Relaxed structures: R-3m Bi(01-12) on Fm-3m CaSe(100)

4 cells of Bi(01-12) on 5 of CaSe(100), with [01-1-1] along [01-3]; the film is strained by +3.5% and −2.3% in the plane and +0.2% along its normal. The learned potential PET-MAD placed the film on the substrate, for up to three pairs of terminations. DFT then relaxed up to 6 Å on each side of the interface, with the rest of the substrate held and the rest of the film rigid, and the same atoms of each slab alone.

The interface (Bi32Ca35Se35), relaxed in r2SCAN+rVV10:
102
Lattice="4.1864 8.3727 0 -8.3727 4.1864 0 0 0 44.8" pbc="T T F"
Se -2.093 2.092 7.013
Se -6.279 6.279 7.013
Se -2.093 6.279 7.013
Se 2.094 6.279 7.013
Se -2.093 10.465 7.013
Ca -8.372 4.185 7.125
Ca -4.186 4.185 7.125
Ca 0.001 4.185 7.125
Ca -4.186 8.372 7.125
Ca 0.001 8.372 7.125
Ca -2.093 2.093 9.978
Se -4.188 4.186 10.019
Se -0.002 4.186 10.019
Ca -6.279 6.279 9.978
Ca -2.093 6.279 9.978
Ca 2.094 6.279 9.978
Se -4.188 8.372 10.019
Se -0.002 8.372 10.019
Se 4.185 8.372 10.019
Ca -2.093 10.466 9.978
Ca 0 0 12.957
Se -2.093 2.093 12.957
Ca -4.186 4.186 12.957
Ca 0 4.186 12.957
Se -6.279 6.279 12.957
Se -2.093 6.28 12.957
Se 2.093 6.279 12.957
Ca -4.186 8.373 12.957
Ca 0 8.373 12.957
Se -2.093 10.466 12.957
Se 0 0 15.917
Ca -2.093 2.093 15.917
Se -4.186 4.186 15.917
Se 0 4.186 15.917
Ca -6.279 6.279 15.917
Ca -2.093 6.28 15.917
Ca 2.093 6.279 15.917
Se -4.186 8.373 15.917
Se 0 8.373 15.917
Ca -2.093 10.466 15.917
Ca 0 0 18.877
Se -2.093 2.093 18.877
Ca -4.186 4.186 18.877
Ca 0 4.186 18.877
Se -6.279 6.279 18.877
Se -2.093 6.28 18.877
Se 2.093 6.279 18.877
Ca -4.186 8.373 18.877
Ca 0 8.373 18.877
Se -2.093 10.466 18.877
Ca -2.093 2.095 21.836
Se -8.368 4.188 21.822
Se -4.186 4.188 21.827
Se -0.002 4.192 21.818
Ca -6.276 6.285 21.834
Ca -2.094 6.284 21.838
Ca 2.094 6.285 21.831
Se -4.182 8.38 21.828
Se -0.004 8.376 21.828
Ca -2.092 10.47 21.84
Ca -0.004 0.016 24.734
Ca -4.18 4.195 24.744
Ca 0.004 4.187 24.724
Ca -4.193 8.375 24.745
Ca 0.008 8.383 24.743
Se -2.088 2.089 24.785
Se -6.275 6.298 24.783
Se -2.095 6.285 24.811
Se 2.091 6.289 24.784
Se -2.092 10.476 24.829
Bi -7.687 5.077 28.148
Bi -3.53 2.953 28.15
Bi -0.563 3.692 28.196
Bi -4.714 5.799 28.204
Bi -1.44 7.141 28.192
Bi 1.561 7.891 28.211
Bi -5.614 9.254 28.166
Bi -2.613 9.99 28.264
Bi -3.671 2.68 31.22
Bi -0.377 4.021 31.235
Bi -7.85 4.762 31.186
Bi 1.708 8.204 31.25
Bi -5.746 8.95 31.204
Bi -4.563 6.099 31.265
Bi -1.578 6.868 31.255
Bi -2.467 10.294 31.327
Bi -3.498 3.009 34.65
Bi -7.685 5.103 34.65
Bi -1.405 7.196 34.65
Bi -5.591 9.289 34.65
Bi -0.507 3.76 34.668
Bi -4.694 5.853 34.668
Bi 1.586 7.946 34.668
Bi -2.6 10.039 34.668
Bi -3.629 2.759 37.691
Bi -0.329 4.128 37.733
Bi -7.815 4.852 37.691
Bi -4.515 6.221 37.733
Bi -1.535 6.945 37.691
Bi 1.764 8.314 37.733
Bi -5.722 9.038 37.691
Bi -2.422 10.408 37.733

The strained slab of R-3m Bi(01-12) alone (Bi32), relaxed in r2SCAN+rVV10:
32
Lattice="4.1864 8.3727 0 -8.3727 4.1864 0 0 0 23.04" pbc="T T F"
Bi -3.466 3.086 6.783
Bi -0.489 3.806 6.83
Bi -7.652 5.179 6.783
Bi -4.675 5.899 6.83
Bi -1.373 7.272 6.783
Bi 1.604 7.992 6.83
Bi -5.559 9.366 6.783
Bi -2.582 10.085 6.83
Bi -3.613 2.789 9.825
Bi -7.799 4.882 9.825
Bi -1.52 6.975 9.825
Bi -5.706 9.069 9.825
Bi -0.326 4.13 9.879
Bi -4.512 6.223 9.879
Bi 1.767 8.317 9.879
Bi -2.419 10.41 9.879
Bi -3.339 3.312 13.244
Bi -7.525 5.405 13.244
Bi -1.245 7.499 13.244
Bi -5.432 9.592 13.244
Bi -0.347 4.063 13.263
Bi -4.534 6.156 13.263
Bi 1.746 8.249 13.263
Bi -2.441 10.342 13.263
Bi -3.469 3.062 16.285
Bi -0.169 4.431 16.327
Bi -7.655 5.155 16.285
Bi -4.356 6.524 16.327
Bi -1.376 7.248 16.285
Bi 1.924 8.617 16.327
Bi -5.562 9.341 16.285
Bi -2.263 10.711 16.327
